Relaxed structures: amorphous SiO2/HfO2 with an oxide layer of 50% Ba and 50% Ho

Each slab has the added oxide between SiO2 below and HfO2 above. Learned potentials melted, quenched and relaxed it. DFT then relaxed only its middle, for up to 12 steps.

A slab (Ba4Hf24Ho4O106Si24), relaxed in r2SCAN:
162
Lattice="10.5 0 0 0 10.5 0 0 0 29" pbc="T T F"
O 4.816 9.271 5.189
O 5.303 1.534 5.315
O 2.946 6.941 5.412
O 7.318 10.379 5.4
O 1.127 8.597 5.503
O 5.71 4.229 5.616
Si 5.718 0.02 5.762
O 1.994 0.681 5.832
O 5.503 6.865 5.897
Si 4.252 7.87 5.904
O 0.053 6.23 5.979
O 7.854 5.862 6.114
Si 1.434 7.113 6.098
O 9.991 10.393 6.106
Si 5.011 2.874 6.197
O 3.381 3.003 6.163
O 0.699 2.908 6.272
Si 1.025 9.971 6.331
Si 8.499 0.38 6.412
O 8.59 2.023 6.389
Si 6.28 5.552 6.403
Si 2.096 2.129 6.588
Si 9.253 5.872 6.947
Si 9.8 2.844 7.119
O 5.594 0.103 7.386
O 3.852 8.416 7.371
O 9.397 4.352 7.486
O 5.571 2.79 7.742
O 1.685 7.072 7.717
O 1.512 9.627 7.861
O 8.112 10.235 7.855
O 6.005 5.307 8.004
O 2.183 1.842 8.193
O 9.069 6.907 8.21
Si 2.499 8.381 8.253
O 10.091 1.973 8.456
Si 6.66 10.375 8.567
Si 5.738 3.947 8.88
O 6.156 8.961 9.158
Si 0.982 1.831 9.352
O 7.027 3.415 9.665
O 6.797 0.903 9.786
Si 9.248 6.894 9.828
O 2.665 8.333 9.865
O 0.789 0.427 10.127
O 4.741 4.342 10.088
O 0.11 7.684 10.129
O 9.173 5.37 10.428
O 5.616 6.769 10.398
O 8.066 7.728 10.547
Si 6.49 8.116 10.494
O 1.381 2.849 10.571
Si 7.113 2.185 10.773
Si 1.466 7.938 10.977
Si 5.353 5.397 11.19
Ba 4.193 0.108 11.322
O 8.541 2.794 11.368
Si 8.468 4.431 11.56
Si 0.32 0.047 11.656
O 6.854 4.964 11.847
O 6.171 9.027 11.751
O 1.768 6.677 11.862
O 1.343 9.274 11.915
O 9.299 10.273 11.93
O 6.102 1.969 11.966
Si 1.737 2.59 12.215
O 4.221 5.62 12.278
O 3.243 2.126 12.467
O 0.786 1.27 12.633
O 9.137 4.692 13.001
O 1.164 3.733 13.182
Ho 7.911 9.157 13.152
Ho 0.711 5.858 13.438
O 9.391 7.374 13.486
Si 4.101 6.052 13.843
O 6.732 7.552 14.127
O 4.079 7.699 14.068
Ho 7.449 5.594 14.162
Ba 5.252 2.066 14.409
O 6.477 10.303 14.394
O 5.271 5.152 14.504
O 2.676 5.79 14.609
Ba 9.8 2.422 14.798
Si 9.588 7.709 15.1
O 0.727 7.608 15.202
Hf 5.598 8.71 15.256
O 8.826 9.124 15.339
O 7.577 3.895 15.583
O 3.918 9.809 15.64
O 8.908 6.34 15.765
Hf 2.743 7.741 15.809
O 4.528 7.336 16.648
Ba 4.491 4.852 17.005
O 9.99 3.678 17.182
Hf 8.218 4.847 17.242
O 6.189 9.061 17.237
O 5.835 1.217 17.332
O 9.877 1.004 17.407
O 2.175 6.408 17.375
O 2.378 3.636 17.511
O 2.445 8.941 17.455
Ho 8.134 9.989 17.541
O 9.994 8.882 17.601
O 2.631 0.969 17.656
Hf 4.32 10.278 17.693
O 6.713 5.966 17.917
Hf 0.915 4.88 18.061
Hf 0.97 10.214 18.07
O 9.543 5.945 18.33
O 7.819 3.39 18.698
Hf 5.984 7.573 18.836
Hf 9.651 2.303 18.975
Hf 6.139 2.159 19.084
Hf 2.738 2.43 19.079
O 4.571 3.364 19.084
Hf 2.73 7.533 19.09
O 7.91 8.309 19.148
O 4.376 8.839 19.121
Hf 9.866 7.68 19.183
O 4.447 0.89 19.55
O 7.987 0.897 19.451
O 0.817 3.486 19.499
O 4.382 6.316 19.511
O 0.855 0.997 19.586
O 1.088 6.235 19.641
O 1.074 8.818 19.567
O 2.693 2.087 21.2
O 6.189 2.083 21.201
O 9.693 2.082 21.206
O 2.695 7.336 21.208
O 6.191 7.333 21.211
O 9.69 7.332 21.21
O 2.688 4.81 21.402
O 6.189 4.808 21.402
O 9.694 4.805 21.401
O 2.689 10.061 21.405
O 6.191 10.055 21.401
O 9.69 10.057 21.397
Hf 0.939 0.673 21.687
Hf 4.442 0.67 21.688
Hf 7.94 0.671 21.687
Hf 0.94 5.921 21.695
Hf 4.439 5.923 21.695
Hf 7.942 5.922 21.693
Hf 2.69 3.333 22.787
Hf 6.188 3.335 22.785
Hf 9.691 3.336 22.788
Hf 2.69 8.586 22.792
Hf 6.191 8.584 22.792
Hf 9.691 8.588 22.79
O 0.948 2.04 23.16
O 4.442 2.04 23.16
O 7.933 2.043 23.157
O 0.939 4.48 23.22
O 4.436 4.48 23.216
O 7.942 4.482 23.213
O 0.947 7.293 23.164
O 4.441 7.29 23.17
O 7.942 7.292 23.166
O 0.936 9.733 23.214
O 4.442 9.73 23.213
O 7.941 9.734 23.213

A slab (Ba4Hf24Ho4O106Si24), relaxed in r2SCAN:
162
Lattice="10.5 0 0 0 10.5 0 0 0 29" pbc="T T F"
O 3.835 1.949 5.013
O 5.42 7.312 5.011
O 4.566 9.791 5.095
O 7.179 9.641 5.173
O 4.214 4.76 5.26
O 2.009 0.063 5.446
O 0.617 8.298 5.503
O 9.753 10.49 5.504
O 0.619 5.64 5.639
O 2.869 7.014 5.55
Si 5.799 8.831 5.578
Si 3.579 0.453 5.656
Si 4.319 6.324 5.755
O 7.817 1.751 5.862
Si 3.627 3.347 5.859
Si 8.202 0.136 5.985
O 2.006 3.444 6.036
Si 0.658 9.84 6.001
O 9.778 3.491 6.147
Si 1.352 7.005 6.099
Si 0.667 4.243 6.469
Si 8.435 2.931 6.847
O 3.978 0.544 7.234
O 5.976 8.555 7.171
O 4.425 3.103 7.254
O 7.401 4.099 7.37
O 4.625 6.351 7.358
O 0.725 9.852 7.61
O 8.092 10.269 7.579
O 1.272 7.04 7.732
Si 4.677 1.736 8.093
O 0.771 4.534 8.067
O 8.822 2.155 8.213
Si 5.634 7.336 8.184
O 6.238 1.427 8.417
Si 7.788 0.97 8.628
O 6.863 6.361 8.633
Si 7.072 4.765 8.838
Si 1.292 5.83 8.88
Si 0.707 9.971 9.197
O 1.054 1.086 9.421
O 3.769 1.905 9.445
O 5.833 4.063 9.505
O 2.742 5.834 9.573
O 5.078 7.867 9.592
O 9.937 9.322 9.842
O 8.289 4.926 9.918
O 2.081 9.325 9.979
O 0.153 5.813 10.062
O 8.123 0.825 10.218
Si 2.235 1.907 10.161
O 2.034 3.411 10.554
Ho 4.065 4.151 10.607
O 9.723 3.052 10.794
Si 9.652 4.682 10.754
Ba 8.247 7.81 10.772
Ho 3.45 7.373 10.954
Si 8.698 1.908 11.326
O 2.576 1.05 11.514
Si 2.265 9.994 11.474
O 7.36 2.59 11.923
O 4.225 5.741 12.06
O 9.597 5.253 12.275
O 3.313 9.116 12.269
O 0.864 9.706 12.253
O 9.533 1.167 12.516
O 4.956 3.397 12.73
O 1.619 6.953 12.668
O 5.63 0.854 13.026
Si 6.207 2.401 13.049
O 8.956 9.222 13.087
Si 10.158 10.325 13.144
O 7.111 7.539 13.527
Hf 0.544 5.613 13.665
O 2.034 4.365 13.908
Hf 3.889 4.877 13.874
Ho 1.981 8.564 14.071
Si 7.881 8.722 14.239
Si 5.52 0.057 14.437
O 6.924 2.693 14.486
O 4.603 9.221 14.457
O 3.832 6.78 14.63
O 0.344 10.303 14.59
O 7.05 10.049 14.743
O 0.604 7.182 15.047
Ba 7.179 5.617 15.146
O 9.809 4.865 15.232
O 4.89 4.171 15.506
Si 4.344 8.015 15.53
O 4.913 1.042 15.556
O 8.664 8.332 15.616
Hf 5.87 2.595 16.28
O 3.011 8.538 16.314
O 5.618 7.637 16.427
Ba 9.312 0.66 16.533
Hf 10.091 7.444 16.704
O 7.945 3.282 17.147
Hf 9.771 4.3 17.104
O 8.615 6.147 17.371
O 6.902 0.849 17.511
O 0.455 2.753 17.588
O 0.692 5.898 17.618
O 0.484 8.947 17.77
O 5.41 2.798 18.224
O 6.222 5.553 18.21
Hf 5.262 7.223 18.374
Ho 2.651 8.831 18.453
O 4.788 9.251 18.565
O 8.559 9.485 18.646
O 3.437 6.776 18.785
Hf 6.648 9.964 18.862
Hf 7.268 2.512 19.032
O 9.094 1.661 19.273
O 9.567 4.554 19.285
Hf 7.878 5.906 19.318
Hf 0.341 2.377 19.553
Hf 0.652 5.934 19.602
Ba 4.193 4.247 19.733
O 9.501 7.233 19.675
Hf 10.181 9.179 19.682
O 6.732 7.646 19.804
O 1.126 0.513 19.88
O 1.534 4.138 20.1
O 1.385 7.858 20.08
O 6.664 0.877 20.152
O 7.021 4.18 20.155
O 0.131 9.447 21.748
O 5.381 9.441 21.745
O 0.134 2.438 21.753
O 5.379 2.454 21.752
O 0.138 5.941 21.755
O 5.383 5.944 21.752
O 7.908 2.447 21.947
O 2.661 5.945 21.948
O 7.913 5.942 21.941
O 2.658 9.446 21.94
O 2.658 2.448 21.951
O 7.905 9.443 21.951
Hf 1.543 0.695 22.234
Hf 6.795 0.696 22.233
Hf 1.545 4.196 22.239
Hf 6.792 4.196 22.237
Hf 1.545 7.696 22.232
Hf 6.794 7.691 22.233
Hf 4.129 2.447 23.338
Hf 9.379 2.443 23.335
Hf 4.13 5.946 23.337
Hf 9.378 5.941 23.335
Hf 4.129 9.445 23.328
Hf 9.381 9.442 23.333
O 0.172 0.691 23.707
O 5.421 0.697 23.7
O 0.172 4.191 23.709
O 5.423 4.199 23.712
O 0.172 7.698 23.701
O 5.423 7.696 23.704
O 2.982 0.694 23.759
O 8.232 0.696 23.761
O 2.981 4.199 23.769
O 8.231 4.196 23.763
O 2.982 7.699 23.758
O 8.232 7.689 23.761

A slab (Ba4Hf24Ho4O106Si24), relaxed in r2SCAN:
162
Lattice="10.5 0 0 0 10.5 0 0 0 29" pbc="T T F"
O 3.696 0.195 5.027
O 1.957 2.213 5.065
O 0.95 10.071 5.114
O 6.264 9.827 5.227
O 7.103 7.134 5.401
O 8.821 9.131 5.41
Si 2.177 0.62 5.487
O 6.562 4.452 5.495
O 9.173 5.46 5.491
O 1.336 4.87 5.581
O 0.394 7.495 5.742
O 3.919 3.954 5.84
Si 5.102 0.3 5.883
Si 2.313 3.588 5.931
Si 7.601 5.665 5.938
Si 7.304 8.705 5.855
Si 10.387 9.056 5.898
O 5.554 1.892 6.003
Si 0.138 5.901 6.092
Si 5.445 3.518 6.298
O 2.238 0.575 7.096
O 10.259 9.547 7.441
O 4.855 10.169 7.368
O 2.057 3.175 7.479
O 6.982 8.707 7.469
O 7.612 5.646 7.56
O 0.058 5.784 7.706
O 5.776 3.847 7.887
Si 1.889 1.726 8.163
Si 5.565 8.991 8.233
O 4.657 7.613 8.273
O 0.335 1.472 8.559
O 3.047 5.575 8.591
Si 6.919 4.729 8.691
Si 1.425 5.927 8.796
Si 10.296 10.442 8.769
O 1.567 7.528 9.058
Si 4.362 6.358 9.268
O 2.843 1.807 9.435
O 8.839 0.049 9.502
O 5.816 5.638 9.528
O 7.819 3.858 9.658
O 5.907 9.435 9.705
O 0.786 9.777 9.858
O 1.032 5.235 10.22
Si 1.074 8.298 10.382
O 3.953 6.847 10.773
O 4.59 0.836 10.962
Si 3.257 1.755 10.992
O 10.347 7.39 10.984
Si 8.625 0.441 11.085
Si 5.625 10.156 11.097
O 8.926 2.052 11.196
Si 8.344 3.551 11.161
Si 0.101 5.816 11.446
O 9.406 4.716 11.484
O 7.094 0.112 11.607
O 3.792 3.194 11.585
O 2.21 8.571 11.562
O 2.025 1.216 11.858
Si 3.682 7.897 11.964
O 4.932 9 12.037
O 9.654 10.138 11.994
O 7.256 3.631 12.334
Hf 0.873 0.012 13.017
O 0.544 5.909 12.981
Si 4.171 3.35 13.164
O 3.656 7.365 13.469
O 4.953 1.969 13.587
O 5.27 4.559 13.593
Si 6.904 4.265 13.8
O 10.424 1.222 14.1
O 2.884 3.635 14.056
Ba 0.362 3.571 14.226
O 7.823 5.504 14.214
O 0.433 8.845 14.188
O 2.613 0.002 14.332
Ba 6.272 8.214 14.366
Ho 10.033 7.002 14.691
O 6.935 3.02 14.927
O 6.563 0.338 15.039
Si 5.835 1.751 14.952
Ho 2.533 8.446 15.085
Ba 9.093 0.02 15.84
Ba 3.677 5.303 15.798
O 1.275 6.86 15.902
O 8.442 7.96 15.939
Hf 2.79 0.979 16.056
O 4.66 2.009 16.135
O 4.543 8 16.206
O 1.434 2.337 16.257
O 2.193 9.69 16.907
O 3.051 3.943 17.948
O 10.021 3.856 17.938
O 6.446 6.469 17.872
O 9.897 6.452 17.938
Hf 8.236 7.591 17.93
O 10.061 1.292 18.024
O 6.362 3.87 17.979
O 6.372 1.302 18.087
O 3.018 1.397 18.128
O 3.119 6.739 18.13
Ho 1.134 7.815 18.077
Hf 4.922 7.798 18.164
Hf 1.174 2.739 18.271
Ho 8.191 2.654 18.341
O 9.558 9.094 18.338
Hf 4.762 2.696 18.374
O 6.782 8.965 18.465
O 4.461 9.431 19.284
Hf 9.982 5.234 19.548
Hf 2.883 0.079 19.631
Hf 6.315 0.055 19.56
Hf 10.104 0.055 19.57
Hf 6.475 5.228 19.564
Hf 2.981 5.301 19.577
O 1.325 9.394 19.635
O 1.264 4.131 19.774
O 4.708 4.104 19.875
O 8.219 4.103 19.869
O 8.209 1.004 19.985
O 1.204 1.443 20.021
O 1.187 6.611 20.003
O 4.836 6.659 20.015
O 8.194 6.671 19.953
O 4.708 1.386 20.065
O 2.965 0.213 21.692
O 6.47 0.213 21.692
O 9.968 0.213 21.693
O 2.972 5.464 21.692
O 6.474 5.463 21.689
O 9.97 5.462 21.691
O 2.973 2.741 21.892
O 6.475 2.742 21.889
O 9.973 2.741 21.89
O 2.972 7.992 21.887
O 6.471 7.991 21.884
O 9.973 7.991 21.887
Hf 1.222 1.629 22.178
Hf 4.725 1.631 22.177
Hf 8.223 1.629 22.178
Hf 1.222 6.88 22.174
Hf 4.721 6.88 22.172
Hf 8.222 6.879 22.171
Hf 2.974 4.215 23.279
Hf 6.475 4.218 23.277
Hf 9.973 4.215 23.279
Hf 2.971 9.467 23.277
Hf 6.471 9.464 23.276
Hf 9.97 9.465 23.277
O 4.719 0.262 23.649
O 1.223 5.51 23.647
O 4.725 5.511 23.646
O 8.222 5.514 23.65
O 1.219 0.261 23.651
O 8.22 0.262 23.653
O 1.222 3.069 23.706
O 4.726 3.071 23.703
O 8.223 3.072 23.703
O 1.221 8.32 23.699
O 4.722 8.319 23.7
O 8.219 8.321 23.696

A slab (Ba4Hf24Ho4O106Si24), relaxed in r2SCAN:
162
Lattice="10.5 0 0 0 10.5 0 0 0 30" pbc="T T F"
O 8.274 3.358 5.422
O 6.327 1.685 5.503
O 5.627 4.313 5.737
O 10.084 5.055 5.831
O 4.597 10.316 5.863
O 1.891 0.118 5.962
Si 6.782 3.162 5.994
O 0.167 2.249 6.136
Si 9.652 3.538 6.278
O 1.067 7.062 6.284
O 9.02 7.674 6.303
O 9.786 10.264 6.263
Si 5.993 0.391 6.431
O 7.184 9.766 6.365
O 3.271 8.268 6.503
O 3.303 5.57 6.579
Si 10.114 6.482 6.641
Si 3.222 9.884 6.583
Si 0.534 0.724 6.666
Si 8.67 9.215 6.794
Si 4.653 4.762 7.003
Si 2.508 6.942 6.995
O 6.888 3.154 7.622
O 4.352 3.371 7.839
O 9.363 3.619 7.861
O 5.704 0.952 7.955
O 5.41 5.811 7.969
O 3.261 10.345 8.136
O 9.987 6.098 8.233
O 0.81 0.624 8.295
Si 5.638 2.513 8.428
O 8.748 9.251 8.415
O 2.224 7.022 8.588
Si 9.175 4.836 8.9
O 6.569 7.898 8.913
Si 2.168 0.381 9.185
O 7.698 5.417 9.164
Si 6.348 6.304 9.169
O 2.671 1.892 9.672
Si 7.715 8.861 9.66
O 3.063 4.563 9.831
Si 2.427 6.074 9.91
O 5.246 2.745 9.96
Si 3.613 3.072 10.245
O 9.636 4.204 10.309
O 6.894 10.159 10.351
O 0.96 5.943 10.541
O 5.645 5.965 10.59
O 2.134 10.026 10.585
O 8.561 8.197 10.79
O 3.22 7.027 10.915
Si 0.044 4.967 11.447
O 4.552 10.434 11.623
Si 6.167 0.001 11.765
O 3.782 2.973 11.872
Ba 0.179 8.473 11.881
Si 3.014 10.14 12.08
O 6.347 1.598 12.181
Si 5.787 5.69 12.171
O 9.564 6.045 12.158
O 0.63 3.832 12.361
O 6.079 4.115 12.462
Si 3.146 7.063 12.55
Si 5.225 2.735 12.638
O 7.002 6.511 12.768
O 3.146 8.669 12.796
Ba 9.045 2.41 12.878
O 4.463 6.178 12.991
O 6.819 9.636 12.987
O 2.173 0.529 13.079
O 1.849 6.456 13.205
Si 8.489 6.32 13.345
O 9.334 10.348 13.616
O 8.808 7.842 13.856
Si 8.124 9.349 13.962
O 4.815 2.483 14.158
O 8.628 5.097 14.329
Ba 2.16 4.179 14.351
O 10.062 2.56 15.169
Ba 0.884 0.475 15.39
O 7.622 9.424 15.509
Ho 5.637 2.738 16.074
Ho 9.159 4.17 16.167
O 0.556 5.272 16.224
O 6.759 4.486 16.32
O 4.01 4.055 16.765
O 3.345 6.653 16.839
O 7.308 1.396 16.953
Ho 5.342 5.862 17.238
Hf 7.384 9.913 17.384
Hf 1.608 6.207 17.499
O 1.844 2.05 17.707
O 5.355 9.643 17.919
O 2.227 9.733 17.858
O 4.833 1.799 18.017
O 0.193 7.62 18.125
O 7.233 7.88 18.233
O 8.776 3.948 18.402
O 9.1 9.594 18.527
Hf 3.612 3.347 18.615
Hf 3.705 0.228 18.684
O 1.883 4.553 18.719
O 5.594 4.16 18.813
Ho 7.125 2.339 18.892
Hf 1.281 8.787 19.334
Hf 0.937 2.011 19.439
O 5.164 6.787 19.527
Hf 8.897 7.464 19.492
O 7.049 0.249 19.574
O 2.255 7.08 19.733
Hf 5.811 8.68 19.673
O 9.226 1.888 19.847
O 2.949 1.793 19.926
O 0.642 0.187 19.995
O 10.291 5.92 20.119
O 7.703 5.93 20.182
O 3.961 9.428 20.186
Hf 9.057 4.305 20.289
Hf 8.979 10.434 20.351
Hf 5.779 5.166 20.489
Hf 1.781 5.36 20.549
O 3.718 4.376 20.611
O 10.226 8.553 20.729
O 7.547 8.588 20.822
O 7.175 3.525 20.897
O 0.493 3.555 20.85
O 2.006 4.778 22.527
O 5.507 4.783 22.528
O 8.998 4.783 22.529
O 2.005 10.027 22.522
O 5.506 10.031 22.524
O 8.997 10.032 22.523
O 2.009 2.252 22.718
O 5.51 2.254 22.724
O 9.008 2.256 22.721
O 2.008 7.501 22.72
O 5.508 7.504 22.724
O 9.007 7.504 22.722
Hf 0.259 3.367 23.01
Hf 3.759 3.368 23.009
Hf 7.258 3.372 23.012
Hf 0.258 8.616 23.006
Hf 3.76 8.617 23.007
Hf 7.257 8.621 23.009
Hf 2.008 0.78 24.105
Hf 5.509 0.781 24.109
Hf 9.007 0.782 24.108
Hf 2.008 6.031 24.11
Hf 5.509 6.032 24.113
Hf 9.007 6.033 24.113
O 0.26 1.927 24.534
O 3.758 1.927 24.535
O 7.259 1.929 24.536
O 0.257 4.737 24.481
O 3.758 4.736 24.483
O 7.256 4.739 24.491
O 0.259 7.179 24.535
O 3.757 7.179 24.537
O 7.259 7.18 24.538
O 0.256 9.986 24.475
O 3.757 9.986 24.478
O 7.256 9.988 24.485

A slab (Ba4Hf24Ho4O106Si24), relaxed in r2SCAN:
162
Lattice="10.5 0 0 0 10.5 0 0 0 30" pbc="T T F"
O 10.432 10.447 5.297
O 2.629 0.649 5.398
O 0.204 5.222 5.395
O 7.85 9.579 5.42
O 2.8 4.302 5.515
O 0.784 2.546 5.575
O 5.471 4.987 5.627
O 8.093 5.905 5.586
O 9.876 7.841 5.749
O 6.049 7.687 5.779
O 5.212 10.276 5.794
Si 1.084 0.961 5.879
Si 1.238 4.073 5.976
Si 9.383 9.387 5.99
O 4.524 2.376 6.11
Si 6.55 6.152 6.093
Si 9.622 6.257 6.096
Si 4.257 4.004 6.21
Si 6.425 9.243 6.178
Si 4.026 0.804 6.266
O 1.032 0.646 7.466
O 1.184 4.244 7.588
O 9.28 9.691 7.595
O 6.723 6.075 7.688
O 9.85 6.064 7.714
O 3.598 0.367 7.8
O 4.113 4.438 7.767
O 6.734 9.429 7.78
Si 8.024 10.09 8.544
Si 2.177 0.593 8.589
O 7.815 1.216 8.634
Si 0.467 5.274 8.608
O 5.628 2.714 8.914
Si 4.706 3.979 9.197
Si 6.606 6.195 9.269
O 1.506 6.263 9.331
O 2.212 2.005 9.42
O 5.779 7.514 9.562
Si 6.952 2.108 9.662
O 1.862 10.001 9.663
O 10.165 4.499 9.787
O 5.637 5.069 9.872
O 8 5.983 10.073
O 7.926 9.566 10.075
O 7.863 3.317 10.217
O 3.243 7.881 10.194
O 3.728 3.717 10.481
Si 1.74 7.355 10.499
Si 8.749 4.619 10.56
O 0.49 8.354 10.723
Si 4.747 7.815 10.774
O 6.529 1.154 10.902
Si 2.733 2.43 10.892
Si 0.993 9.895 11.053
O 5.475 9.208 11.231
Si 6.886 10.09 11.247
O 0.015 0.561 11.404
O 3.571 1.222 11.594
O 1.834 3.264 11.935
O 1.795 6.649 11.987
O 4.743 6.787 12.036
O 9.006 4.59 12.169
O 2.123 9.663 12.23
Ho 3.215 4.925 12.555
O 7.39 9.887 12.737
Si 3.279 0.128 12.834
Ba 10.274 2.255 13.243
O 9.927 6.832 13.212
Ho 6.232 8.019 13.418
Si 8.908 5.58 13.533
Si 1.019 6.926 13.474
O 4.461 9.817 13.531
O 7.401 6.095 13.706
O 2.603 1.11 13.963
O 3.931 3.503 14.027
O 1.777 5.641 14.15
O 1.338 8.124 14.492
Si 2.948 2.453 14.83
O 9.526 4.758 14.769
Ba 6.096 0.755 15.016
O 5.109 7.201 15.097
O 1.472 2.967 15.206
O 7.218 8.804 15.23
Ba 5.916 4.674 15.674
Ho 3.074 7.509 15.728
O 7.812 2.301 16.007
Ho 0.867 4.776 16.137
O 3.789 2.039 16.171
O 3.047 5.479 16.431
Ba 9.53 8.988 16.491
Hf 6.026 8.298 16.692
O 4.165 9.209 16.658
O 10.439 6.651 17.507
O 6.666 10.12 17.531
O 5.08 6.725 17.736
O 9.687 0.707 17.753
Hf 8.544 2.347 17.774
O 9.859 3.97 17.778
O 7.314 4.32 17.942
O 7.555 7.296 17.865
O 1.924 0.412 17.982
O 1.94 3.849 18.032
O 2.438 7.584 18.028
Hf 3.142 2.148 18.11
O 4.557 3.63 18.418
Hf 3.508 5.5 18.398
Hf 8.809 5.702 18.352
Hf 3.33 9.454 18.49
O 4.383 0.783 18.93
O 7.035 2.025 19.243
O 10.231 8.991 19.178
Hf 6.265 0.119 19.38
Hf 0.431 0.394 19.396
Hf 0.857 7.366 19.394
O 4.987 8.858 19.434
Hf 0.644 3.799 19.631
Hf 6.182 3.957 19.601
Hf 6.176 7.213 19.551
O 9.98 2.198 19.756
O 2.162 5.642 19.931
O 4.96 5.61 19.914
O 10.116 5.663 19.879
O 2.119 2.168 19.991
O 7.551 5.62 20.103
O 2.096 9.113 20.083
O 7.418 9.086 20.07
O 6.218 3.883 21.648
O 6.189 7.35 21.583
O 0.848 0.31 21.652
O 0.992 3.903 21.674
O 0.921 7.318 21.674
O 6.265 0.406 21.821
O 3.531 3.909 21.823
O 3.453 7.371 21.764
O 3.47 0.253 21.909
Hf 2.63 2.117 22.05
O 8.725 3.61 22.113
Hf 2.424 5.572 22.069
Hf 2.342 9.068 22.133
Hf 7.457 9.066 22.056
Hf 7.666 5.436 22.24
O 8.701 7.462 22.284
O 8.776 10.478 22.709
Hf 7.578 1.915 23.199
Hf 4.94 7.344 23.178
Hf 10.304 3.796 23.297
Hf 5.06 4.045 23.332
Hf 10.362 7.137 23.334
Hf 4.992 0.158 23.43
Hf 0.037 0.458 23.43
O 4.216 2.122 23.501
O 1.301 2.121 23.576
O 1.11 5.548 23.639
O 6.289 5.874 23.614
O 6.236 8.881 23.626
O 3.797 5.662 23.667
O 3.686 9.005 23.739
O 9.17 5.488 23.757
O 0.709 9.033 23.782
O 9.388 2.068 24.139
O 6.748 3.401 24.118
O 6.518 0.848 24.438

A slab (Ba4Hf24Ho4O106Si24), relaxed in r2SCAN:
162
Lattice="10.5 0 0 0 10.5 0 0 0 30" pbc="T T F"
O 8.019 7.15 5.436
O 6.321 9.27 5.542
O 5.318 6.712 5.688
O 4.869 4.063 5.829
O 8.17 0.663 5.892
Si 6.573 7.713 6.015
O 5.598 1.404 6.064
O 0.346 6.641 6.084
O 3.066 2.214 6.242
Si 6.651 0.181 6.329
O 2.818 5.676 6.335
Si 4.449 5.534 6.429
O 0.367 1.914 6.48
Si 9.285 6.987 6.475
Si 4.62 2.615 6.562
O 8.524 3.012 6.661
Si 9.27 1.555 6.757
O 1.88 10.378 6.807
Si 1.857 1.486 7.039
Si 1.638 6.504 7.086
O 9.398 8.479 7.127
O 8.886 5.684 7.357
O 2.342 7.92 7.405
O 6.735 7.722 7.634
Si 8.494 4.187 7.774
O 6.513 10.289 7.927
O 4.791 5.529 8.024
Si 1.972 9.331 8.04
O 9.37 0.597 8.08
O 4.869 2.918 8.163
Si 9.541 9.507 8.383
O 7.057 4.287 8.474
O 2.27 1.735 8.627
O 1.124 5.967 8.552
Si 6.81 8.898 8.744
O 9.59 3.572 8.802
Si 5.484 4.293 8.819
O 0.569 9.319 8.877
O 3.149 9.835 9.032
O 8.332 9.103 9.405
Si 3.035 0.844 9.756
O 5.814 8.636 9.966
O 1.422 3.868 10.14
Si 1.246 5.522 10.08
O 4.353 1.602 10.31
Si 10.242 3.765 10.277
O 5.234 4.114 10.422
O 2.38 6.492 10.626
O 10.189 5.41 10.704
O 2.234 0.554 11.131
Si 5.102 2.662 11.306
O 9.742 2.76 11.389
Si 5.492 8.504 11.598
O 6.544 2.181 11.745
Ba 8.151 0.34 11.903
O 4.509 7.206 11.928
O 4.579 9.831 11.953
Si 2.851 7.131 12.056
O 2.258 8.654 12.103
Si 2.98 10.097 12.249
O 6.859 8.337 12.37
O 4.25 3.069 12.669
Ba 6.455 5.383 13.104
O 2.25 6.228 13.183
Ho 10.407 3.009 13.4
O 2.741 0.275 13.672
O 10.245 0.925 13.651
O 2.004 3.505 14.102
Si 3.657 3.274 14.196
O 8.658 3.92 14.17
O 4.206 4.753 14.709
O 1.304 8.597 14.75
Hf 1.137 0.254 14.859
Ho 1.823 5.518 15.096
O 4.08 2.275 15.391
O 10.1 5.806 15.494
O 7.652 8.875 15.649
O 3.497 7.089 15.665
O 6.705 5.02 15.76
Ho 9.787 8.098 15.751
Si 2.369 8.183 15.91
O 1.332 1.732 16.129
Hf 8.6 4.544 16.066
O 10.218 10.176 16.278
O 2.92 9.623 16.462
Ba 6.671 1.063 16.594
O 9.024 2.658 16.613
Hf 4.876 5.51 16.607
O 1.327 7.447 16.949
Si 7.163 8.178 17.025
O 2.651 4.9 17.073
O 5.908 7.2 17.056
Ho 2.966 2.712 17.338
O 8.575 7.323 17.379
Hf 10.259 1.376 17.538
O 4.973 3.832 17.823
Si 2.871 9.922 18.067
O 6.808 9.31 18.159
O 4.035 0.562 18.288
O 8.583 0.669 18.423
O 1.365 10.446 18.447
O 8.214 4.833 18.46
O 1.043 2.62 18.55
O 0.497 5.244 18.633
Hf 2.171 6.39 18.596
O 4.21 6.087 18.681
O 2.994 8.546 18.932
Hf 9.335 6.503 19.138
O 0.611 7.596 19.602
O 3.341 2.768 19.769
Hf 4.576 4.383 19.794
Hf 7.996 9.922 19.836
O 8.245 7.953 19.919
O 6.025 2.69 20.029
Ba 5.417 7.846 20.041
Hf 0.663 3.824 20.075
Hf 7.826 3.783 20.147
Hf 4.489 1.23 20.211
O 9.485 2.74 20.192
Hf 1.1 9.405 20.216
O 2.567 5.232 20.451
O 6.176 0.023 20.606
O 6.239 5.274 20.64
O 9.875 10.289 20.615
O 2.808 0.071 20.719
O 9.543 5.229 20.72
O 0.965 3.955 22.299
O 4.46 3.957 22.301
O 7.97 3.959 22.301
O 0.96 9.206 22.293
O 4.47 9.207 22.294
O 7.964 9.209 22.294
O 0.969 1.235 22.482
O 4.463 1.235 22.487
O 7.966 1.234 22.487
O 0.966 6.481 22.491
O 4.465 6.483 22.489
O 7.963 6.484 22.489
Hf 2.715 0.117 22.773
Hf 6.214 0.118 22.775
Hf 9.716 0.115 22.774
Hf 2.715 5.364 22.784
Hf 6.214 5.367 22.781
Hf 9.714 5.365 22.784
Hf 0.967 2.699 23.88
Hf 4.464 2.7 23.882
Hf 7.968 2.7 23.88
Hf 0.965 7.95 23.878
Hf 4.466 7.952 23.878
Hf 7.965 7.955 23.879
O 2.712 9.241 24.241
O 6.217 9.247 24.25
O 9.714 9.245 24.249
O 2.715 1.547 24.307
O 6.214 1.553 24.303
O 9.718 1.55 24.3
O 2.71 3.991 24.257
O 6.215 3.993 24.252
O 9.719 3.993 24.258
O 2.717 6.801 24.31
O 6.213 6.804 24.307
O 9.713 6.803 24.306
